Relaxed surfaces of Ba3GaO5 (I4/mcm)

Miller indices refer to the conventional cell with roughly a = 7.4 Å, c = 12.0 Å. A slab's termination, or an adsorbate's site, needn't be the most stable one. Unless it was free, the lattice is the bulk crystal's, which may come from another functional.

A (111) slab (30 Ba, 10 Ga and 50 O atoms, net moment 6 μB), relaxed in r2SCAN with the first 32 atoms held:
90
Lattice="10.2286 0 0 -5.1143 12.8953 0 0 0 27.5372" pbc="T T F"
O 2.557 3.345 11.744
O 2.557 9.671 12.027
O 1.124 0.628 12.131
O 3.99 0.628 12.131
Ba 7.671 5.127 12.131
Ga 2.557 1.703 12.595
Ga 7.671 1.703 12.595
Ba 0 8.15 12.595
Ba 5.114 8.15 12.595
O 6.239 2.777 13.059
O 9.104 2.777 13.059
Ba -2.557 11.173 13.059
O 2.557 6.63 13.163
O 7.671 0.06 13.446
Ba 0.773 4.419 13.769
Ba 4.342 4.419 13.769
O 0 10.867 13.769
O 5.114 10.867 13.769
O -2.557 8.779 14.091
O 2.557 2.209 14.374
O -1.124 6.062 14.478
O 6.239 6.062 14.478
Ba 2.557 10.561 14.478
Ba 0 0.688 14.942
Ba 5.114 0.688 14.942
Ga -2.557 7.136 14.942
Ga 2.557 7.136 14.942
Ba 7.671 3.712 15.407
O 1.124 8.21 15.407
O 3.99 8.21 15.407
O -2.557 12.063 15.51
O 2.557 5.493 15.794
O -0.9 6.583 8.048
Ba -0.252 8.916 8.32
Ba 5.037 10.213 8.427
Ba 7.608 0.229 8.521
O -2.915 9.101 8.469
O 3.193 3.634 8.577
O 2.784 2.446 8.79
O 5.099 0.45 9.048
Ba 6.255 6.571 9.029
O 5.054 12.822 9.015
O 2.48 10.698 9.243
Ga -0.948 5.552 9.448
O 7.82 4.469 9.593
O 4.114 8.151 9.775
Ba -2.514 12.603 9.76
O 1.135 7.985 10.126
Ga 2.577 9.107 10.271
Ga -2.661 9.238 10.312
Ba -0.037 2.474 10.566
Ba 5.195 2.678 10.565
Ba 2.603 5.837 10.648
O -1.161 10.278 10.613
O 7.692 1.256 10.784
O -4.032 10.348 10.85
O 0.018 5.165 10.929
O -2.614 7.533 11.011
O 5.165 5.351 11.203
Ba 0.745 11.815 11.423
Ba 4.287 11.882 11.545
Ba 5.942 9.852 15.992
Ba -0.745 9.919 16.114
O -0.05 3.488 16.334
O 7.728 1.306 16.527
O 5.096 3.674 16.608
O 4.032 11.386 16.688
O -2.577 7.583 16.753
Ba 2.512 3.002 16.889
O 1.161 11.456 16.924
Ba -0.08 6.16 16.972
Ba 5.151 6.364 16.971
Ga 2.661 12.496 17.225
Ga -2.577 12.627 17.266
O 3.98 0.854 17.412
O 1 0.688 17.763
Ba 2.514 9.131 17.777
O 7.523 4.37 17.944
Ga 6.062 3.287 18.089
O -2.48 11.036 18.295
Ba 9.088 2.268 18.509
O 0.016 8.388 18.489
O 5.174 8.912 18.522
O 2.33 6.392 18.747
O 1.922 5.205 18.96
Ba -2.494 8.61 19.016
Ba 5.191 11.521 19.11
O 2.915 12.633 19.068
Ba 0.252 12.818 19.217
O 6.015 2.255 19.489

A (111) slab (30 Ba, 10 Ga and 50 O atoms, net moment 9.9 μB), relaxed in r2SCAN with the first 40 atoms held:
90
Lattice="10.2286 0 0 -5.1143 12.8953 0 0 0 29.2397" pbc="T T F"
O 0 5.433 12.272
O 5.114 5.433 12.272
Ba 0.773 11.881 12.272
Ba 4.342 11.881 12.272
O 2.557 3.345 12.595
O 2.557 9.671 12.878
O 1.124 0.628 12.982
O 3.99 0.628 12.982
Ba 7.671 5.127 12.982
Ga 2.557 1.703 13.446
Ga 7.671 1.703 13.446
Ba 0 8.15 13.446
Ba 5.114 8.15 13.446
O 6.239 2.777 13.91
O 9.104 2.777 13.91
Ba -2.557 11.173 13.911
O 2.557 6.63 14.014
O 7.671 0.06 14.297
Ba 0.773 4.419 14.62
Ba 4.342 4.419 14.62
O 0 10.867 14.62
O 5.114 10.867 14.62
O -2.557 8.779 14.942
O 2.557 2.209 15.226
O -1.124 6.062 15.329
O 6.239 6.062 15.329
Ba 2.557 10.561 15.329
Ba 0 0.688 15.794
Ba 5.114 0.688 15.794
Ga -2.557 7.136 15.794
Ga 2.557 7.136 15.794
Ba 7.671 3.712 16.258
O 1.124 8.21 16.258
O 3.99 8.21 16.258
O -2.557 12.063 16.361
O 2.557 5.493 16.645
O 0 3.405 16.967
O 5.114 3.405 16.967
Ba -0.773 9.853 16.967
Ba 5.887 9.853 16.967
O 7.172 5.473 8.178
O 6.33 2.428 8.924
Ga 7.442 3.828 9.022
Ba 0.058 9.968 9.136
Ba 7.73 0.409 9.219
O -1.004 3.619 9.321
O -2.206 8.752 9.337
Ba 5.881 7.214 9.668
O -0.151 12.703 9.769
O 0.121 0.482 9.891
Ba -0.904 6.36 9.962
O 2.332 10.796 10.198
O 6.911 4.882 10.526
O 1.034 8.086 10.615
Ba -2.67 12.559 10.669
O 3.926 7.996 10.911
Ga 2.529 9.162 11.084
Ga -2.477 9.26 11.107
Ba 5.245 2.679 11.332
Ba -0.021 2.699 11.471
O -1.06 10.395 11.485
O 7.648 1.281 11.632
Ba 2.502 5.893 11.623
O -3.868 10.398 11.559
O -2.563 7.602 11.905
O 7.678 1.237 17.335
Ba 2.612 2.945 17.617
O -2.533 7.558 17.607
O 3.868 11.336 17.681
Ba 5.135 6.14 17.768
O 1.06 11.339 17.755
Ba -0.131 6.159 17.907
Ga 2.477 12.474 18.132
Ga -2.529 12.572 18.156
O 1.188 0.842 18.329
O 4.081 0.752 18.625
Ba 2.67 9.175 18.571
O 8.432 3.957 18.713
O -2.332 10.938 19.042
Ba 6.019 2.479 19.278
O 4.993 8.356 19.349
O 0.151 9.031 19.471
Ba 9.462 1.625 19.572
O 7.32 0.086 19.903
O 6.119 5.219 19.919
Ba -2.615 8.429 20.02
Ba -0.058 11.766 20.104
Ga 7.901 5.011 20.217
O -1.216 6.411 20.316
O 8.171 3.366 21.062

A (101) slab (24 Ba, 8 Ga and 40 O atoms, net moment 8 μB), relaxed in r2SCAN:
72
Lattice="7.8224 0 0 -1.1348 12.8268 0 0 0 28.1438" pbc="T T F"
O -0.944 12.729 8.072
O 6.518 7.038 8.516
O 3.566 0.462 8.74
Ba 0.624 2.167 8.993
Ba 3.975 8.69 9.04
O 1.32 8.677 9.234
O 5.863 2.377 9.348
O 2.977 3.549 9.408
Ga -0.475 8.418 9.44
Ga 4.066 2.085 9.477
O 6.268 9.888 9.638
Ba 0.849 11.419 9.666
Ba 5.54 4.977 9.791
Ba 1.596 5.746 9.938
Ba 4.914 12.266 9.852
O 3.867 6.975 10.818
O 0.062 4.021 10.888
O -0.601 7.263 10.93
O 3.377 10.383 10.853
O 0.601 0.744 11.038
O 3.919 1.085 11.078
Ba 1.74 8.688 12.09
Ba 6.257 2.237 12.153
O 4.737 4.417 12.273
O 0.26 10.856 12.274
Ga 3.871 6.056 12.461
Ba 5.61 9.385 12.541
Ga -0.607 12.483 12.543
Ba 2.223 2.868 12.571
O 2.044 5.886 12.687
O 5.384 12.284 12.729
Ba -0.481 5.696 13.047
Ba 2.828 12.12 13
O 4.763 6.823 13.878
O 1.412 0.359 14.006
O 0.019 8.168 14.012
O 4.459 1.732 14.132
O 3.067 9.541 14.138
O 7.538 3.077 14.266
Ba 4.959 4.204 15.097
Ba 0.515 10.607 15.144
O 5.782 10.443 15.415
O 2.434 4.014 15.456
Ba 6.691 0.515 15.603
Ba 2.256 7.033 15.573
Ga 3.95 10.244 15.601
Ga 0.608 3.844 15.682
O -0.258 5.483 15.871
O 3.083 11.871 15.87
Ba 6.044 7.663 15.991
Ba 2.739 1.212 16.054
O 0.559 8.815 17.066
O 3.877 9.156 17.106
O 5.079 2.637 17.214
O 0.612 2.925 17.326
O 4.416 5.879 17.256
O -0.033 12.344 17.291
Ba 2.883 4.154 18.206
Ba 6.252 10.461 18.292
Ba 6.761 4.923 18.352
O 6.033 0.012 18.506
Ba 2.495 11.308 18.478
Ga 4.954 1.482 18.704
O 1.502 6.352 18.735
Ga 0.413 7.816 18.666
O 6.438 7.523 18.796
O 3.158 1.224 18.909
Ba 0.504 1.21 19.104
Ba 3.855 7.733 19.151
O 0.912 9.438 19.404
O 5.782 2.862 19.628
O 4.288 9.998 20.072

A (100) slab (18 Ba, 6 Ga and 30 O atoms, net moment 2 μB), relaxed in r2SCAN with the first 24 atoms held:
54
Lattice="7.2327 0 0 0 11.8378 0 0 0 26.6491" pbc="T T F"
O 3.616 0 11.516
Ga 0 2.959 11.516
Ba 3.616 2.959 11.516
O 3.616 5.919 11.516
Ga 0 8.878 11.516
Ba 3.616 8.878 11.516
O 1.013 1.789 12.53
O 6.22 4.13 12.53
O 6.22 7.708 12.53
O 1.013 10.049 12.53
Ba 5.971 0 12.778
Ba 1.262 5.919 12.778
Ba 2.355 0 13.871
Ba 4.878 5.919 13.871
O 4.63 1.789 14.12
O 2.603 4.13 14.12
O 2.603 7.708 14.12
O 4.63 10.049 14.12
O 0 0 15.133
Ba 0 2.959 15.133
Ga 3.616 2.959 15.133
O 0 5.919 15.133
Ba 0 8.878 15.133
Ga 3.616 8.878 15.133
O 1.89 7.662 7.374
Ga 3.135 8.655 8.152
Ba 7.056 8.762 8.241
O 3.624 2.583 8.743
O 4.586 7.818 8.818
O 2.69 10.276 8.767
O 4.258 3.736 8.919
Ba 2.349 5.723 9.199
Ba 4.795 0.107 9.337
O 0.865 7.69 10.324
Ba 1.289 0.047 10.42
Ba 5.846 5.817 10.409
O 6.37 10.123 10.351
O 1.016 4.131 10.499
O 6.208 1.725 10.552
O 2.592 1.725 16.097
Ba 4.905 0.047 16.229
O 4.632 4.131 16.15
Ba 2.23 5.817 16.24
O 4.481 7.69 16.325
O 2.754 10.123 16.298
Ba 1.179 0.107 17.312
Ba 5.966 5.723 17.45
O 0.641 3.736 17.73
O 0.97 7.818 17.831
O 0.008 2.583 17.906
O 6.306 10.276 17.882
Ba 3.439 8.762 18.408
Ga 6.751 8.655 18.497
O 5.506 7.662 19.275

A (211) slab (24 Ba, 8 Ga and 40 O atoms, net moment 4 μB), relaxed in r2SCAN with the first 27 atoms held:
72
Lattice="7.8224 0 0 -2.2089 12.686 0 0 0 28.0925" pbc="T T F"
O -0.318 2.388 11.775
Ba 6.718 5.312 11.835
Ga 1.702 11.655 11.835
O -0.12 11.947 11.963
Ba 5.108 12.19 12.07
Ba 2.807 5.001 12.542
O 1.135 7.083 12.615
Ba -0.537 9.165 12.688
Ba 4.984 1.975 13.159
O 2.39 2.219 13.266
Ga 0.567 2.51 13.395
Ba 3.374 8.854 13.395
O 2.588 11.778 13.454
O 5.932 7.33 13.952
O 0.516 4.203 14.14
O 5.097 4.359 14.209
O 5.613 10.624 14.175
O 7.504 1.233 14.398
O 0.817 9.471 14.895
Ga 5.046 6.052 14.955
Ba 0.03 12.395 14.955
O 3.224 6.344 15.084
Ba 0.63 6.587 15.191
O 4.479 1.48 15.735
Ba 3.942 12.083 15.662
Ba 2.807 3.562 15.808
Ba 6.119 9.058 16.279
O 1.208 9.629 7.951
O 0.906 2.625 8.383
Ba 4.438 5.599 8.657
O 4.148 8.122 8.806
Ga 0.648 4.259 8.978
Ba 3.505 10.604 9.01
Ba 6.448 1.805 9.167
O 6.752 4.712 9.183
Ba -0.455 10.645 9.294
O 4.151 0.138 9.386
O 4.062 3.07 9.524
O 5.578 12.339 9.462
O 1.956 5.106 9.834
Ba 1.573 7.659 9.932
O -0.889 8.049 10.25
Ba 2.093 1.564 10.449
Ga 5.108 8.097 10.397
O 4.75 0.295 10.734
O 4.405 3.331 10.792
O 1.784 10.038 11.002
O 4.435 6.526 11.162
O 4.849 9.698 11.278
Ba 6.802 3.248 16.157
Ga 1.699 9.586 16.492
O 3.525 9.303 16.566
O 5.867 6.034 16.652
O 1.424 1.774 17.175
O 1.498 11.218 17.351
O 0.773 8.292 17.46
O 5.686 11.61 17.649
O 1.452 5.041 17.66
Ba 3.307 6.823 17.801
Ba 3.909 0.884 18.182
Ga 0.514 0.591 18.3
O 6.673 1.555 18.688
Ba -0.506 6.544 18.873
O 5.721 8.703 18.986
O 4.311 3.345 19.135
Ba 3.875 10.198 19.07
Ba -0.149 10.36 19.298
Ga 6.021 3.089 19.51
Ba 1.675 3.324 19.508
O 1.849 8.479 19.577
O 1.74 0.395 19.651
O -0.635 4.215 20.159
